Relaxed structures: Fddd BaAu2P4(001) on P4mm BaTiO3(110)

3 cells of BaAu2P4(001) on 4 of BaTiO3(110), with [110] along [1-10]; the film is strained by +3.9% and +0.5% in the plane and −2.1% along its normal. The learned potential PET-MAD placed the film on the substrate, for up to three pairs of terminations. DFT then relaxed up to 6 Å on each side of the interface, with the rest of the substrate held and the rest of the film rigid, and the same atoms of each slab alone.

The interface (30 Au, 43 Ba, 84 O, 60 P and 28 Ti atoms), relaxed in r2SCAN+rVV10:
245
Lattice="0 5.6231 0 -16.1516 0 0 0 0 60.48" pbc="T T F"
O -14.178 1.396 7.23
O -10.14 1.396 7.23
O -6.103 1.396 7.23
O -2.065 1.396 7.23
Ba -12.116 5.618 8.251
Ba -8.078 5.618 8.251
Ba -4.04 5.618 8.251
Ba -0.002 5.618 8.251
O -12.187 2.929 8.413
O -8.149 2.929 8.413
O -4.111 2.929 8.413
O -0.073 2.929 8.413
Ti -14.093 2.592 8.494
Ti -10.055 2.592 8.494
Ti -6.017 2.592 8.494
Ti -1.979 2.592 8.494
O -14.195 4.353 9.736
O -10.158 4.353 9.736
O -6.12 4.353 9.736
O -2.082 4.353 9.736
O -14.167 1.456 9.9
O -10.129 1.456 9.9
O -6.091 1.456 9.9
O -2.053 1.456 9.9
Ba -16.135 2.79 11.25
Ba -12.098 2.79 11.25
Ba -8.06 2.79 11.25
Ba -4.022 2.79 11.25
Ti -14.048 5.542 11.206
Ti -10.01 5.542 11.206
Ti -5.972 5.542 11.206
Ti -1.935 5.542 11.206
O -12.204 5.612 11.204
O -8.167 5.612 11.204
O -4.129 5.612 11.204
O -0.091 5.612 11.204
O -14.177 1.406 12.632
O -10.139 1.406 12.632
O -6.101 1.406 12.632
O -2.063 1.406 12.632
O -14.177 4.217 12.632
O -10.139 4.217 12.632
O -6.101 4.217 12.632
O -2.063 4.217 12.632
Ba -16.139 0 14.038
Ba -12.101 0 14.038
Ba -8.063 0 14.038
Ba -4.025 0 14.038
Ti -14.064 2.812 14.038
O -12.198 2.812 14.038
Ti -10.026 2.812 14.038
O -8.161 2.812 14.038
Ti -5.989 2.812 14.038
O -4.123 2.812 14.038
Ti -1.951 2.812 14.038
O -0.085 2.812 14.038
O -14.177 1.406 15.444
O -10.139 1.406 15.444
O -6.101 1.406 15.444
O -2.063 1.406 15.444
O -14.177 4.217 15.444
O -10.139 4.217 15.444
O -6.101 4.217 15.444
O -2.063 4.217 15.444
Ti -14.064 0 16.849
O -12.198 0 16.849
Ti -10.026 0 16.849
O -8.161 0 16.849
Ti -5.989 0 16.849
O -4.123 0 16.849
Ti -1.951 0 16.849
O -0.085 0 16.849
Ba -16.139 2.812 16.849
Ba -12.101 2.812 16.849
Ba -8.063 2.812 16.849
Ba -4.025 2.812 16.849
O -14.177 1.406 18.255
O -10.139 1.406 18.255
O -6.101 1.406 18.255
O -2.063 1.406 18.255
O -14.177 4.217 18.255
O -10.139 4.217 18.255
O -6.101 4.217 18.255
O -2.063 4.217 18.255
Ba -16.139 0 19.661
Ba -12.101 0 19.661
Ba -8.063 0 19.661
Ba -4.025 0 19.661
Ti -14.064 2.812 19.661
O -12.198 2.812 19.661
Ti -10.026 2.812 19.661
O -8.161 2.812 19.661
Ti -5.989 2.812 19.661
O -4.123 2.812 19.661
Ti -1.951 2.812 19.661
O -0.085 2.812 19.661
O -14.187 1.453 21.044
O -10.146 1.419 21.08
O -6.107 1.422 21.087
O -2.069 1.418 21.103
O -10.13 4.23 21.106
O -6.093 4.233 21.126
O -14.167 4.25 21.128
O -2.056 4.229 21.152
Ti -5.986 0.004 22.448
Ba -16.106 2.835 22.444
Ba -12.128 2.835 22.437
Ba -8.079 2.845 22.437
Ti -10.056 5.615 22.418
O -12.179 0.034 22.501
O -8.188 0.037 22.502
O -4.149 0.037 22.536
O -0.087 0.037 22.514
Ba -4.02 2.847 22.469
Ti -14.062 5.589 22.53
Ti -1.911 5.617 22.491
O -14.114 1.555 23.767
O -10.13 1.489 23.856
O -6.146 1.515 23.859
O -2.069 1.474 23.883
O -10.173 4.333 23.974
O -6.172 4.372 24
O -14.182 4.453 24.023
O -2.088 4.393 24.086
Ti -10.105 2.771 25.109
Ti -6.052 2.803 25.134
Ti -1.854 2.758 25.136
Ti -14.083 2.652 25.217
O -16.143 2.894 25.199
Ba -8.136 0.028 25.325
O -12.139 2.946 25.26
O -8.227 3.007 25.304
O -4.257 2.968 25.267
Ba -12.139 0.039 25.438
Ba -4.033 0.14 25.475
Ba -0.02 0.083 25.811
O -14.115 1.401 26.428
O -10.062 1.446 26.544
O -6.266 1.366 26.484
O -2.15 1.893 26.658
P -6.275 1.592 28.119
P -10.089 1.139 28.158
Au -5.629 3.85 28.316
Au -10.812 4.506 28.339
P -15.332 3.777 28.459
P -4.665 0.302 28.791
P -11.697 2.37 28.863
Ba -2.696 2.649 29.081
Au -15.898 1.63 29.185
P -0.499 5.07 29.6
Ba -8.338 3.328 30.247
Ba -13.311 5.519 30.19
P -5.422 4.462 31.834
P -10.732 0.727 31.871
P -6.051 0.95 31.883
P -16.134 2.548 31.872
P -11.377 2.847 31.865
P -0.715 4.614 31.9
Au -13.763 2.724 32.036
Au -3.072 4.598 32.006
Au -8.385 0.722 32.126
Au -3.003 1.788 33.69
Au -8.387 3.662 33.69
Au -13.771 5.536 33.69
P -11.405 0.011 33.869
P -5.367 1.674 33.869
P -0.637 1.886 33.869
P -10.751 3.549 33.869
P -6.021 3.76 33.869
P -16.135 5.423 33.869
Ba -8.399 0.851 35.553
Ba -13.783 2.725 35.553
Ba -3.015 4.599 35.553
P -15.588 0.199 37.229
P -1.21 1.491 37.221
P -4.82 2.074 37.229
P -6.594 3.365 37.221
P -10.204 3.948 37.229
P -11.978 5.24 37.221
Au -11.089 1.78 37.39
Au -0.321 3.655 37.39
Au -5.705 5.529 37.39
Au -8.394 0.845 39.058
Au -13.778 2.719 39.058
Au -3.01 4.594 39.058
P -14.672 0.555 39.222
P -2.127 1.14 39.218
P -3.904 2.429 39.222
P -7.51 3.014 39.218
P -9.288 4.303 39.222
P -12.894 4.889 39.218
Ba -11.087 1.783 40.895
Ba -0.32 3.658 40.895
Ba -5.703 5.532 40.895
P -2.676 0.738 42.577
P -14.101 0.949 42.579
P -8.06 2.612 42.577
P -3.333 2.823 42.579
P -13.444 4.486 42.577
P -8.717 4.697 42.579
Au -0.312 0.851 42.757
Au -5.696 2.725 42.757
Au -11.08 4.599 42.757
Au -11.079 1.788 44.394
Au -0.311 3.662 44.394
Au -5.695 5.536 44.394
P -3.329 0.011 44.572
P -13.443 1.674 44.573
P -8.713 1.886 44.572
P -2.675 3.549 44.573
P -14.097 3.76 44.572
P -8.059 5.423 44.573
Ba -0.323 0.851 46.257
Ba -5.707 2.725 46.257
Ba -11.091 4.599 46.257
P -7.512 0.199 47.932
P -9.286 1.491 47.924
P -12.896 2.074 47.932
P -14.67 3.365 47.924
P -2.128 3.948 47.932
P -3.902 5.24 47.924
Au -3.013 1.78 48.094
Au -8.397 3.655 48.094
Au -13.781 5.529 48.094
Au -0.317 0.84 49.723
Au -5.701 2.714 49.723
Au -11.085 4.589 49.723
P -6.525 0.548 49.923
P -10.169 1.092 49.889
P -11.909 2.422 49.923
P -15.553 2.967 49.889
P -1.141 4.297 49.923
P -4.785 4.841 49.889
Ba -3.12 1.481 51.588
Ba -8.504 3.355 51.588
Ba -13.887 5.23 51.588
P -6.562 0.499 52.558
P -11.946 2.374 52.558
P -1.178 4.248 52.558
Au -8.898 0.553 53.069
Au -14.282 2.427 53.069
Au -3.514 4.301 53.069
P -11.233 0.55 53.266
P -0.465 2.425 53.266
P -5.849 4.299 53.266

The strained slab of Fddd BaAu2P4(001) alone (30 Au, 15 Ba and 60 P atoms), relaxed in r2SCAN+rVV10:
105
Lattice="0 5.6231 0 -16.1516 0 0 0 0 40.32" pbc="T T F"
P -6.993 1.732 7.377
P -10.633 2.481 7.364
Au -9.763 4.641 7.547
Au -6.367 3.951 7.665
P -5.474 0.441 7.986
P -9.042 1.215 7.951
P -14.873 3.664 8.591
Au -15.723 1.521 9.021
Ba -12.69 0.281 9.072
P -0.298 4.928 9.336
Ba -3.008 1.725 9.852
Ba -8.402 3.648 10.15
P -5.966 0.988 11.546
P -5.4 4.484 11.542
P -10.698 0.778 11.601
P -16.146 2.547 11.574
Au -13.768 2.747 11.617
P -11.395 2.866 11.554
P -0.688 4.63 11.599
Au -3.043 4.568 11.737
Au -8.332 0.879 11.779
Au -2.995 1.805 13.394
Au -8.379 3.679 13.394
Au -13.763 5.553 13.394
P -11.397 0.029 13.572
P -5.359 1.691 13.573
P -0.629 1.903 13.572
P -10.743 3.566 13.573
P -6.013 3.777 13.572
P -16.127 5.44 13.573
Ba -8.391 0.868 15.257
Ba -13.775 2.742 15.257
Ba -3.007 4.617 15.257
P -15.58 0.216 16.932
P -1.203 1.508 16.924
P -4.812 2.091 16.932
P -6.587 3.382 16.924
P -10.196 3.965 16.932
P -11.97 5.257 16.924
Au -11.081 1.797 17.094
Au -0.313 3.672 17.094
Au -5.697 5.546 17.094
Au -8.386 0.862 18.761
Au -13.77 2.736 18.761
Au -3.002 4.611 18.761
P -14.664 0.572 18.926
P -2.119 1.157 18.922
P -3.896 2.446 18.926
P -7.503 3.031 18.922
P -9.28 4.32 18.926
P -12.886 4.906 18.922
Ba -11.079 1.8 20.599
Ba -0.312 3.675 20.599
Ba -5.696 5.549 20.599
P -2.668 0.755 22.28
P -14.093 0.966 22.283
P -8.052 2.629 22.28
P -3.325 2.84 22.283
P -13.436 4.503 22.28
P -8.709 4.714 22.283
Au -0.304 0.868 22.46
Au -5.688 2.742 22.46
Au -11.072 4.616 22.46
Au -11.071 1.805 24.097
Au -0.303 3.679 24.097
Au -5.687 5.553 24.097
P -3.321 0.029 24.276
P -13.435 1.691 24.276
P -8.705 1.903 24.276
P -2.667 3.566 24.276
P -14.089 3.777 24.276
P -8.051 5.44 24.276
Ba -0.315 0.868 25.961
Ba -5.699 2.742 25.961
Ba -11.083 4.617 25.961
P -7.504 0.216 27.636
P -9.278 1.508 27.628
P -12.888 2.091 27.636
P -14.662 3.382 27.628
P -2.12 3.965 27.636
P -3.895 5.257 27.628
Au -3.005 1.797 27.797
Au -8.389 3.672 27.797
Au -13.773 5.546 27.797
Au -0.309 0.857 29.427
Au -5.693 2.731 29.427
Au -11.077 4.606 29.427
P -6.517 0.565 29.627
P -10.161 1.109 29.593
P -11.901 2.439 29.627
P -15.545 2.984 29.593
P -1.133 4.314 29.627
P -4.777 4.858 29.593
Ba -3.112 1.498 31.292
Ba -8.496 3.372 31.292
Ba -13.88 5.247 31.292
P -6.554 0.516 32.261
P -11.938 2.391 32.261
P -1.17 4.265 32.261
Au -8.89 0.57 32.773
Au -14.274 2.444 32.773
Au -3.506 4.318 32.773
P -11.225 0.568 32.969
P -0.457 2.442 32.969
P -5.841 4.316 32.969
